Relaxed structures from a DFT study of Cl2 adsorbed on Ir(111), with a quarter layer of O in fcc hollows (2×2)

They can include metastable forms and reference structures, such as a clean host or a free molecule. Learned potentials proposed many of the starting structures, and made any amorphous part.

A slab (Cl2Ir64O4), relaxed in r2SCAN+rVV10 with the first 32 atoms held:
70
Lattice="10.8437 0 0 -5.4218 9.3909 0 0 0 25" pbc="T T F"
Ir 0 1.565 5
Ir 2.711 1.565 5
Ir 5.422 1.565 5
Ir 8.133 1.565 5
Ir -1.355 3.913 5
Ir 1.355 3.913 5
Ir 4.066 3.913 5
Ir 6.777 3.913 5
Ir -2.711 6.261 5
Ir 0 6.261 5
Ir 2.711 6.261 5
Ir 5.422 6.261 5
Ir -4.066 8.608 5
Ir -1.355 8.608 5
Ir 1.355 8.608 5
Ir 4.066 8.608 5
Ir 1.355 0.783 7.213
Ir 4.066 0.783 7.213
Ir 6.777 0.783 7.213
Ir 9.488 0.783 7.213
Ir 0 3.13 7.213
Ir 2.711 3.13 7.213
Ir 5.422 3.13 7.213
Ir 8.133 3.13 7.213
Ir -1.355 5.478 7.213
Ir 1.355 5.478 7.213
Ir 4.066 5.478 7.213
Ir 6.777 5.478 7.213
Ir -2.711 7.826 7.213
Ir 0 7.826 7.213
Ir 2.711 7.826 7.213
Ir 5.422 7.826 7.213
Ir -1.353 2.35 9.372
Ir 1.359 2.347 9.388
Ir 4.073 2.348 9.371
Ir 6.781 2.344 9.385
Ir -2.701 4.692 9.371
Ir -0.003 4.692 9.373
Ir 2.72 4.693 9.368
Ir 5.423 4.72 9.419
Ir -4.063 7.044 9.385
Ir -1.348 7.042 9.388
Ir 4.065 7.043 9.409
Ir 1.356 7.057 9.396
Ir -5.419 9.387 9.385
Ir -2.715 9.383 9.379
Ir 0.018 9.384 9.395
Ir 2.726 9.374 9.445
Ir -4.045 8.62 11.546
Ir 0.078 1.622 11.626
Ir 2.638 1.607 11.627
Ir 5.471 1.615 11.619
Ir 8.048 1.637 11.618
Ir 6.777 3.824 11.626
Ir -1.355 3.91 11.554
Ir 1.355 3.853 11.633
Ir 4.056 3.889 11.556
Ir 2.708 6.236 11.583
Ir -2.632 6.295 11.627
Ir -0.065 6.275 11.622
Ir -1.376 8.53 11.619
Ir 1.338 8.607 11.633
Ir 5.345 6.255 11.695
Ir 4.049 8.527 11.675
O 4.061 0.786 12.806
O 9.476 0.86 12.774
O 6.845 5.427 12.805
O 1.324 5.458 12.854
Cl 4.808 7.464 13.738
Cl 1.304 8.617 13.928

A slab (Cl2Ir64O4), relaxed in r2SCAN+rVV10 with the first 32 atoms held:
70
Lattice="10.8437 0 0 -5.4218 9.3909 0 0 0 25" pbc="T T F"
Ir 0 1.565 5
Ir 2.711 1.565 5
Ir 5.422 1.565 5
Ir 8.133 1.565 5
Ir -1.355 3.913 5
Ir 1.355 3.913 5
Ir 4.066 3.913 5
Ir 6.777 3.913 5
Ir -2.711 6.261 5
Ir 0 6.261 5
Ir 2.711 6.261 5
Ir 5.422 6.261 5
Ir -4.066 8.608 5
Ir -1.355 8.608 5
Ir 1.355 8.608 5
Ir 4.066 8.608 5
Ir 1.355 0.783 7.213
Ir 4.066 0.783 7.213
Ir 6.777 0.783 7.213
Ir 9.488 0.783 7.213
Ir 0 3.13 7.213
Ir 2.711 3.13 7.213
Ir 5.422 3.13 7.213
Ir 8.133 3.13 7.213
Ir -1.355 5.478 7.213
Ir 1.355 5.478 7.213
Ir 4.066 5.478 7.213
Ir 6.777 5.478 7.213
Ir -2.711 7.826 7.213
Ir 0 7.826 7.213
Ir 2.711 7.826 7.213
Ir 5.422 7.826 7.213
Ir 8.12 0.018 9.438
Ir -1.352 2.349 9.383
Ir 1.358 2.345 9.389
Ir 4.067 2.346 9.373
Ir 6.781 2.345 9.404
Ir -2.701 4.695 9.379
Ir -0.02 4.684 9.414
Ir 2.713 4.691 9.369
Ir 5.444 4.675 9.405
Ir -4.066 7.047 9.371
Ir -1.352 7.044 9.388
Ir 4.062 7.042 9.382
Ir 1.353 7.053 9.4
Ir -5.417 9.386 9.37
Ir -2.71 9.386 9.374
Ir 0.015 9.382 9.397
Ir -4.069 8.606 11.549
Ir 0.091 1.588 11.621
Ir 2.659 1.593 11.633
Ir 5.434 1.597 11.613
Ir 8.069 1.561 11.645
Ir 1.358 3.833 11.628
Ir -1.345 3.918 11.597
Ir 4.042 3.907 11.558
Ir 6.703 3.881 11.648
Ir -2.656 6.324 11.626
Ir -0.084 6.291 11.619
Ir 2.769 6.271 11.613
Ir 5.339 6.301 11.623
Ir 4.083 8.495 11.615
Ir -1.376 8.553 11.626
Ir 1.349 8.593 11.639
O 9.55 0.719 12.779
O 4.05 0.775 12.847
O 1.35 5.477 12.809
O 6.758 5.56 12.814
Cl 8.314 3.206 13.587
Cl 1.339 8.612 13.936

A slab (Cl2Ir64O4), relaxed in r2SCAN+rVV10 with the first 32 atoms held:
70
Lattice="10.8437 0 0 -5.4218 9.3909 0 0 0 25" pbc="T T F"
Ir 0 1.565 5
Ir 2.711 1.565 5
Ir 5.422 1.565 5
Ir 8.133 1.565 5
Ir -1.355 3.913 5
Ir 1.355 3.913 5
Ir 4.066 3.913 5
Ir 6.777 3.913 5
Ir -2.711 6.261 5
Ir 0 6.261 5
Ir 2.711 6.261 5
Ir 5.422 6.261 5
Ir -4.066 8.608 5
Ir -1.355 8.608 5
Ir 1.355 8.608 5
Ir 4.066 8.608 5
Ir 1.355 0.783 7.213
Ir 4.066 0.783 7.213
Ir 6.777 0.783 7.213
Ir 9.488 0.783 7.213
Ir 0 3.13 7.213
Ir 2.711 3.13 7.213
Ir 5.422 3.13 7.213
Ir 8.133 3.13 7.213
Ir -1.355 5.478 7.213
Ir 1.355 5.478 7.213
Ir 4.066 5.478 7.213
Ir 6.777 5.478 7.213
Ir -2.711 7.826 7.213
Ir 0 7.826 7.213
Ir 2.711 7.826 7.213
Ir 5.422 7.826 7.213
Ir 0.009 0.002 9.381
Ir 1.357 2.347 9.398
Ir 4.07 2.348 9.38
Ir 6.783 2.346 9.393
Ir -1.353 2.357 9.404
Ir -2.699 4.688 9.39
Ir -0.006 4.69 9.403
Ir 2.714 4.687 9.38
Ir 5.426 4.689 9.379
Ir -4.059 7.043 9.38
Ir -1.351 7.039 9.393
Ir 1.359 7.046 9.377
Ir 4.072 7.04 9.39
Ir -2.71 9.387 9.38
Ir 0.009 9.386 9.377
Ir 2.711 9.386 9.377
Ir 0.076 1.569 11.635
Ir 2.667 1.591 11.63
Ir 5.475 1.591 11.632
Ir 8.056 1.583 11.624
Ir 1.393 3.847 11.631
Ir 6.769 3.829 11.629
Ir -1.35 3.911 11.635
Ir 4.077 3.91 11.558
Ir -2.642 6.31 11.629
Ir -0.053 6.318 11.624
Ir 2.783 6.296 11.629
Ir 5.361 6.296 11.627
Ir -1.351 8.549 11.632
Ir 4.071 8.527 11.629
Ir -4.058 8.601 11.558
Ir 1.362 8.605 11.559
O 4.071 0.78 12.842
O 9.476 0.763 12.813
O 1.366 5.497 12.813
O 6.78 5.476 12.804
Cl -0.906 3.65 13.869
Cl -2.286 4.546 15.389

A slab (Cl2Ir64O4), relaxed in r2SCAN+rVV10 with the first 32 atoms held:
70
Lattice="10.8437 0 0 -5.4218 9.3909 0 0 0 25" pbc="T T F"
Ir 0 1.565 5
Ir 2.711 1.565 5
Ir 5.422 1.565 5
Ir 8.133 1.565 5
Ir -1.355 3.913 5
Ir 1.355 3.913 5
Ir 4.066 3.913 5
Ir 6.777 3.913 5
Ir -2.711 6.261 5
Ir 0 6.261 5
Ir 2.711 6.261 5
Ir 5.422 6.261 5
Ir -4.066 8.608 5
Ir -1.355 8.608 5
Ir 1.355 8.608 5
Ir 4.066 8.608 5
Ir 1.355 0.783 7.213
Ir 4.066 0.783 7.213
Ir 6.777 0.783 7.213
Ir 9.488 0.783 7.213
Ir 0 3.13 7.213
Ir 2.711 3.13 7.213
Ir 5.422 3.13 7.213
Ir 8.133 3.13 7.213
Ir -1.355 5.478 7.213
Ir 1.355 5.478 7.213
Ir 4.066 5.478 7.213
Ir 6.777 5.478 7.213
Ir -2.711 7.826 7.213
Ir 0 7.826 7.213
Ir 2.711 7.826 7.213
Ir 5.422 7.826 7.213
Ir 0.004 0 9.369
Ir 2.713 -0.001 9.373
Ir 1.359 2.347 9.39
Ir 4.072 2.349 9.374
Ir 6.778 2.344 9.389
Ir -1.355 2.37 9.414
Ir -2.705 4.687 9.379
Ir 0.001 4.691 9.382
Ir 2.719 4.693 9.37
Ir 5.419 4.692 9.372
Ir -4.038 7.034 9.404
Ir -1.351 7.04 9.405
Ir 1.333 7.044 9.438
Ir 4.066 7.047 9.383
Ir 0.015 9.381 9.397
Ir 2.701 9.386 9.4
Ir 4.068 3.914 11.549
Ir 0.071 1.602 11.627
Ir 2.662 1.594 11.633
Ir 5.46 1.608 11.627
Ir 8.065 1.62 11.618
Ir 1.383 3.822 11.622
Ir 6.75 3.833 11.627
Ir -1.354 3.899 11.595
Ir -2.722 6.34 11.646
Ir -0.028 6.316 11.646
Ir 2.819 6.301 11.614
Ir 5.347 6.31 11.623
Ir -4.073 8.631 11.559
Ir -1.378 8.582 11.613
Ir 1.364 8.62 11.639
Ir 4.086 8.552 11.614
O 4.065 0.799 12.848
O 9.488 0.786 12.809
O 1.444 5.455 12.781
O 6.697 5.452 12.815
Cl -1.325 5.287 13.583
Cl 1.347 8.63 13.937

A slab (Cl2Ir64O4), relaxed in rev-vdW-DF2 with the first 32 atoms held:
70
Lattice="10.9141 0 0 -5.4571 9.4519 0 0 0 25.1625" pbc="T T F"
Ir 0 1.575 5.032
Ir 2.729 1.575 5.032
Ir 5.457 1.575 5.032
Ir 8.186 1.575 5.032
Ir -1.364 3.938 5.032
Ir 1.364 3.938 5.032
Ir 4.092 3.938 5.032
Ir 6.821 3.938 5.032
Ir -2.729 6.302 5.032
Ir 0 6.302 5.032
Ir 2.729 6.302 5.032
Ir 5.457 6.302 5.032
Ir -4.092 8.664 5.032
Ir -1.364 8.664 5.032
Ir 1.364 8.664 5.032
Ir 4.092 8.664 5.032
Ir 1.364 0.788 7.26
Ir 4.092 0.788 7.26
Ir 6.821 0.788 7.26
Ir 9.55 0.788 7.26
Ir 0 3.15 7.26
Ir 2.729 3.15 7.26
Ir 5.457 3.15 7.26
Ir 8.186 3.15 7.26
Ir -1.364 5.514 7.26
Ir 1.364 5.514 7.26
Ir 4.092 5.514 7.26
Ir 6.821 5.514 7.26
Ir -2.729 7.877 7.26
Ir 0 7.877 7.26
Ir 2.729 7.877 7.26
Ir 5.457 7.877 7.26
Ir 0.007 0.002 9.441
Ir 4.096 2.363 9.442
Ir 2.73 4.719 9.442
Ir 5.461 4.721 9.441
Ir -4.086 7.088 9.441
Ir 1.367 7.091 9.439
Ir -2.727 9.449 9.442
Ir 0.007 9.448 9.439
Ir 2.728 9.448 9.439
Ir -1.363 2.373 9.465
Ir 1.365 2.363 9.465
Ir 6.826 2.362 9.46
Ir -2.718 4.72 9.451
Ir -0.008 4.72 9.466
Ir -1.361 7.086 9.46
Ir 4.098 7.086 9.457
Ir 4.102 3.935 11.633
Ir -4.085 8.656 11.632
Ir 1.37 8.661 11.633
Ir 0.069 1.572 11.702
Ir 2.685 1.599 11.705
Ir 5.507 1.601 11.705
Ir 8.114 1.59 11.698
Ir -1.361 3.935 11.71
Ir 1.398 3.877 11.708
Ir 6.812 3.862 11.701
Ir -2.668 6.347 11.7
Ir 2.795 6.336 11.702
Ir 5.401 6.333 11.703
Ir -0.049 6.356 11.697
Ir -1.361 8.609 11.704
Ir 4.097 8.591 11.702
O 4.097 0.786 12.933
O 9.537 0.77 12.909
O 1.375 5.535 12.908
O 6.826 5.512 12.901
Cl -0.907 3.681 13.96
Cl -2.393 4.397 15.521

A slab (Cl2Ir64O4), relaxed in vdW-DF2 with the first 32 atoms held:
70
Lattice="11.2731 0 0 -5.6365 9.7628 0 0 0 25.99" pbc="T T F"
Ir 0 1.627 5.198
Ir 2.818 1.627 5.198
Ir 5.637 1.627 5.198
Ir 8.455 1.627 5.198
Ir -1.409 4.068 5.198
Ir 1.409 4.068 5.198
Ir 4.227 4.068 5.198
Ir 7.045 4.068 5.198
Ir -2.818 6.509 5.198
Ir 0 6.509 5.198
Ir 2.818 6.509 5.198
Ir 5.637 6.509 5.198
Ir -4.227 8.949 5.198
Ir -1.409 8.949 5.198
Ir 1.409 8.949 5.198
Ir 4.227 8.949 5.198
Ir 1.409 0.814 7.499
Ir 4.227 0.814 7.499
Ir 7.045 0.814 7.499
Ir 9.864 0.814 7.499
Ir 0 3.254 7.499
Ir 2.818 3.254 7.499
Ir 5.637 3.254 7.499
Ir 8.455 3.254 7.499
Ir -1.409 5.695 7.499
Ir 1.409 5.695 7.499
Ir 4.227 5.695 7.499
Ir 7.045 5.695 7.499
Ir -2.818 8.136 7.499
Ir 0 8.136 7.499
Ir 2.818 8.136 7.499
Ir 5.637 8.136 7.499
Ir 2.816 0 9.736
Ir 8.454 0.002 9.729
Ir 4.225 2.442 9.748
Ir 2.83 4.872 9.736
Ir -4.225 7.32 9.739
Ir 1.407 7.323 9.73
Ir -5.625 9.759 9.731
Ir 5.642 0.033 9.786
Ir 1.4 2.445 9.758
Ir 7.051 2.441 9.769
Ir -1.409 2.459 9.768
Ir -0.014 4.877 9.77
Ir 5.641 4.878 9.752
Ir 8.442 4.857 9.821
Ir -1.41 7.321 9.751
Ir 4.223 7.326 9.76
Ir 8.422 1.614 12.045
Ir 4.204 4.084 11.986
Ir -4.223 8.943 11.993
Ir 1.427 8.92 12.008
Ir 0.094 1.65 12.099
Ir 2.708 1.673 12.107
Ir 1.428 3.939 12.091
Ir 7.068 3.931 12.132
Ir -1.383 4.073 12.104
Ir -2.696 6.605 12.089
Ir -0.079 6.586 12.077
Ir 2.919 6.576 12.102
Ir 5.514 6.589 12.096
Ir -1.403 8.838 12.097
Ir 4.227 8.855 12.114
Ir 5.748 1.613 12.161
O 4.161 0.767 13.236
O 1.415 5.691 13.21
O 7.057 5.758 13.151
O 9.889 0.796 13.28
Cl 6.217 2.913 14.334
Cl -1.366 4.092 14.474

A slab (Cl2Ir64O4), relaxed in RPBE with the first 32 atoms held:
70
Lattice="10.9911 0 0 -5.4956 9.5186 0 0 0 25.34" pbc="T T F"
Ir 0 1.586 5.068
Ir 2.748 1.586 5.068
Ir 5.496 1.586 5.068
Ir 8.244 1.586 5.068
Ir -1.373 3.966 5.068
Ir 1.373 3.966 5.068
Ir 4.121 3.966 5.068
Ir 6.869 3.966 5.068
Ir -2.748 6.346 5.068
Ir 0 6.346 5.068
Ir 2.748 6.346 5.068
Ir 5.496 6.346 5.068
Ir -4.121 8.725 5.068
Ir -1.373 8.725 5.068
Ir 1.373 8.725 5.068
Ir 4.121 8.725 5.068
Ir 1.373 0.794 7.311
Ir 4.121 0.794 7.311
Ir 6.869 0.794 7.311
Ir 9.617 0.794 7.311
Ir 0 3.173 7.311
Ir 2.748 3.173 7.311
Ir 5.496 3.173 7.311
Ir 8.244 3.173 7.311
Ir -1.373 5.553 7.311
Ir 1.373 5.553 7.311
Ir 4.121 5.553 7.311
Ir 6.869 5.553 7.311
Ir -2.748 7.932 7.311
Ir 0 7.932 7.311
Ir 2.748 7.932 7.311
Ir 5.496 7.932 7.311
Ir 0.007 0.002 9.504
Ir -1.373 2.394 9.535
Ir 1.375 2.379 9.528
Ir 4.125 2.38 9.504
Ir 6.876 2.378 9.524
Ir -2.738 4.754 9.511
Ir -0.012 4.751 9.534
Ir 2.75 4.752 9.503
Ir 5.5 4.753 9.504
Ir -4.114 7.138 9.504
Ir -1.369 7.135 9.524
Ir 1.377 7.141 9.502
Ir 4.128 7.136 9.52
Ir -2.746 9.515 9.504
Ir 0.008 9.514 9.5
Ir 2.748 9.515 9.502
Ir 4.133 3.962 11.707
Ir -4.113 8.718 11.707
Ir 1.38 8.722 11.709
Ir 0.07 1.586 11.783
Ir 2.703 1.613 11.786
Ir 5.546 1.611 11.785
Ir 8.171 1.601 11.778
Ir 1.41 3.906 11.782
Ir 6.86 3.888 11.779
Ir -1.368 3.963 11.823
Ir -2.685 6.393 11.779
Ir -0.048 6.401 11.778
Ir 2.818 6.38 11.783
Ir 5.438 6.379 11.784
Ir 4.127 8.647 11.783
Ir -1.37 8.669 11.785
O 4.125 0.791 13.024
O 9.607 0.767 12.996
O 1.391 5.575 12.996
O 6.872 5.551 12.988
Cl -0.98 3.737 14.116
Cl -2.24 4.505 15.892

A slab (Cl2Ir64O4), relaxed in rev-vdW-DF2 with the first 32 atoms held:
70
Lattice="10.9141 0 0 -5.4571 9.4519 0 0 0 25.1625" pbc="T T F"
Ir 0 1.575 5.032
Ir 2.729 1.575 5.032
Ir 5.457 1.575 5.032
Ir 8.186 1.575 5.032
Ir -1.364 3.938 5.032
Ir 1.364 3.938 5.032
Ir 4.092 3.938 5.032
Ir 6.821 3.938 5.032
Ir -2.729 6.302 5.032
Ir 0 6.302 5.032
Ir 2.729 6.302 5.032
Ir 5.457 6.302 5.032
Ir -4.092 8.664 5.032
Ir -1.364 8.664 5.032
Ir 1.364 8.664 5.032
Ir 4.092 8.664 5.032
Ir 1.364 0.788 7.26
Ir 4.092 0.788 7.26
Ir 6.821 0.788 7.26
Ir 9.55 0.788 7.26
Ir 0 3.15 7.26
Ir 2.729 3.15 7.26
Ir 5.457 3.15 7.26
Ir 8.186 3.15 7.26
Ir -1.364 5.514 7.26
Ir 1.364 5.514 7.26
Ir 4.092 5.514 7.26
Ir 6.821 5.514 7.26
Ir -2.729 7.877 7.26
Ir 0 7.877 7.26
Ir 2.729 7.877 7.26
Ir 5.457 7.877 7.26
Ir -0.001 0.001 9.435
Ir 2.729 0.003 9.433
Ir 4.099 2.363 9.44
Ir 0.005 4.719 9.44
Ir 2.732 4.724 9.436
Ir 5.457 4.721 9.437
Ir 8.186 4.72 9.432
Ir -1.363 2.379 9.466
Ir 1.364 2.367 9.487
Ir 6.829 2.358 9.461
Ir -4.079 7.082 9.46
Ir -1.368 7.095 9.467
Ir 1.36 7.096 9.5
Ir 4.088 7.088 9.487
Ir 0.014 9.447 9.459
Ir 2.722 9.443 9.467
Ir 4.097 3.941 11.609
Ir -0.03 6.32 11.627
Ir -4.092 8.672 11.637
Ir 0.033 1.6 11.696
Ir 2.687 1.581 11.708
Ir 5.497 1.613 11.701
Ir 8.149 1.629 11.694
Ir 1.407 3.904 11.663
Ir 6.8 3.871 11.707
Ir -1.344 3.95 11.697
Ir 2.756 6.291 11.655
Ir 5.426 6.34 11.698
Ir 1.369 8.645 11.709
Ir 4.127 8.631 11.692
Ir -1.385 8.684 11.673
Ir -2.718 6.372 11.767
O 9.542 0.793 12.949
O 4.101 0.818 12.966
O -1.299 5.496 13.015
O 6.758 5.463 12.954
Cl 2.125 5.071 13.705
Cl 1.329 8.656 14.012

A slab (Cl2Ir64O4), relaxed in vdW-DF2 with the first 32 atoms held:
70
Lattice="11.2731 0 0 -5.6365 9.7628 0 0 0 25.99" pbc="T T F"
Ir 0 1.627 5.198
Ir 2.818 1.627 5.198
Ir 5.637 1.627 5.198
Ir 8.455 1.627 5.198
Ir -1.409 4.068 5.198
Ir 1.409 4.068 5.198
Ir 4.227 4.068 5.198
Ir 7.045 4.068 5.198
Ir -2.818 6.509 5.198
Ir 0 6.509 5.198
Ir 2.818 6.509 5.198
Ir 5.637 6.509 5.198
Ir -4.227 8.949 5.198
Ir -1.409 8.949 5.198
Ir 1.409 8.949 5.198
Ir 4.227 8.949 5.198
Ir 1.409 0.814 7.499
Ir 4.227 0.814 7.499
Ir 7.045 0.814 7.499
Ir 9.864 0.814 7.499
Ir 0 3.254 7.499
Ir 2.818 3.254 7.499
Ir 5.637 3.254 7.499
Ir 8.455 3.254 7.499
Ir -1.409 5.695 7.499
Ir 1.409 5.695 7.499
Ir 4.227 5.695 7.499
Ir 7.045 5.695 7.499
Ir -2.818 8.136 7.499
Ir 0 8.136 7.499
Ir 2.818 8.136 7.499
Ir 5.637 8.136 7.499
Ir 2.816 0.006 9.732
Ir 11.27 0.003 9.739
Ir 4.235 2.439 9.735
Ir -2.815 4.876 9.729
Ir 0.001 4.879 9.737
Ir 2.823 4.878 9.732
Ir 5.64 4.878 9.735
Ir 7.053 2.439 9.766
Ir -1.409 2.46 9.773
Ir 1.404 2.454 9.802
Ir -4.212 7.315 9.77
Ir -1.414 7.333 9.769
Ir 1.397 7.335 9.81
Ir 4.214 7.323 9.8
Ir 0.016 9.76 9.763
Ir 2.813 9.757 9.774
Ir 4.236 4.066 11.968
Ir -0.028 6.549 12.002
Ir 2.852 6.493 12.035
Ir -4.231 8.957 12.01
Ir 0.087 1.698 12.108
Ir 2.732 1.652 12.121
Ir 5.711 1.688 12.111
Ir 8.363 1.716 12.094
Ir 1.471 4.022 12.052
Ir 7.018 3.971 12.116
Ir -1.39 4.066 12.094
Ir 5.556 6.568 12.104
Ir 1.412 8.923 12.101
Ir 4.26 8.855 12.097
Ir -1.431 8.954 12.067
Ir -2.791 6.635 12.175
O 9.854 0.827 13.24
O 4.232 0.862 13.31
O 6.975 5.651 13.291
O -1.338 5.669 13.391
Cl 2.116 5.272 14.183
Cl 1.393 8.958 14.472

A slab (Cl2Ir64O4), relaxed in RPBE with the first 32 atoms held:
70
Lattice="10.9911 0 0 -5.4956 9.5186 0 0 0 25.34" pbc="T T F"
Ir 0 1.586 5.068
Ir 2.748 1.586 5.068
Ir 5.496 1.586 5.068
Ir 8.244 1.586 5.068
Ir -1.373 3.966 5.068
Ir 1.373 3.966 5.068
Ir 4.121 3.966 5.068
Ir 6.869 3.966 5.068
Ir -2.748 6.346 5.068
Ir 0 6.346 5.068
Ir 2.748 6.346 5.068
Ir 5.496 6.346 5.068
Ir -4.121 8.725 5.068
Ir -1.373 8.725 5.068
Ir 1.373 8.725 5.068
Ir 4.121 8.725 5.068
Ir 1.373 0.794 7.311
Ir 4.121 0.794 7.311
Ir 6.869 0.794 7.311
Ir 9.617 0.794 7.311
Ir 0 3.173 7.311
Ir 2.748 3.173 7.311
Ir 5.496 3.173 7.311
Ir 8.244 3.173 7.311
Ir -1.373 5.553 7.311
Ir 1.373 5.553 7.311
Ir 4.121 5.553 7.311
Ir 6.869 5.553 7.311
Ir -2.748 7.932 7.311
Ir 0 7.932 7.311
Ir 2.748 7.932 7.311
Ir 5.496 7.932 7.311
Ir -0.001 0.001 9.497
Ir 2.749 0.003 9.495
Ir -1.372 2.397 9.53
Ir 4.129 2.38 9.501
Ir 6.879 2.374 9.526
Ir 0.006 4.753 9.504
Ir 2.752 4.758 9.5
Ir 5.496 4.754 9.499
Ir 8.245 4.753 9.494
Ir -4.106 7.131 9.523
Ir -1.377 7.146 9.531
Ir 0.017 9.512 9.524
Ir 2.74 9.508 9.533
Ir 1.374 2.385 9.552
Ir 1.369 7.147 9.571
Ir 4.115 7.139 9.555
Ir 1.423 3.93 11.743
Ir 4.127 3.968 11.682
Ir 2.778 6.33 11.736
Ir -0.035 6.364 11.705
Ir -4.119 8.733 11.711
Ir 0.034 1.611 11.775
Ir 2.705 1.589 11.784
Ir 5.536 1.624 11.78
Ir 8.209 1.642 11.774
Ir 6.846 3.898 11.788
Ir -1.351 3.982 11.776
Ir 5.468 6.386 11.775
Ir -1.395 8.75 11.751
Ir 1.379 8.703 11.806
Ir 4.159 8.696 11.772
Ir -2.737 6.415 11.853
O 9.617 0.804 13.041
O 6.8 5.501 13.047
O 4.124 0.83 13.056
O -1.306 5.534 13.107
Cl 2.18 5.069 13.816
Cl 1.346 8.705 14.13
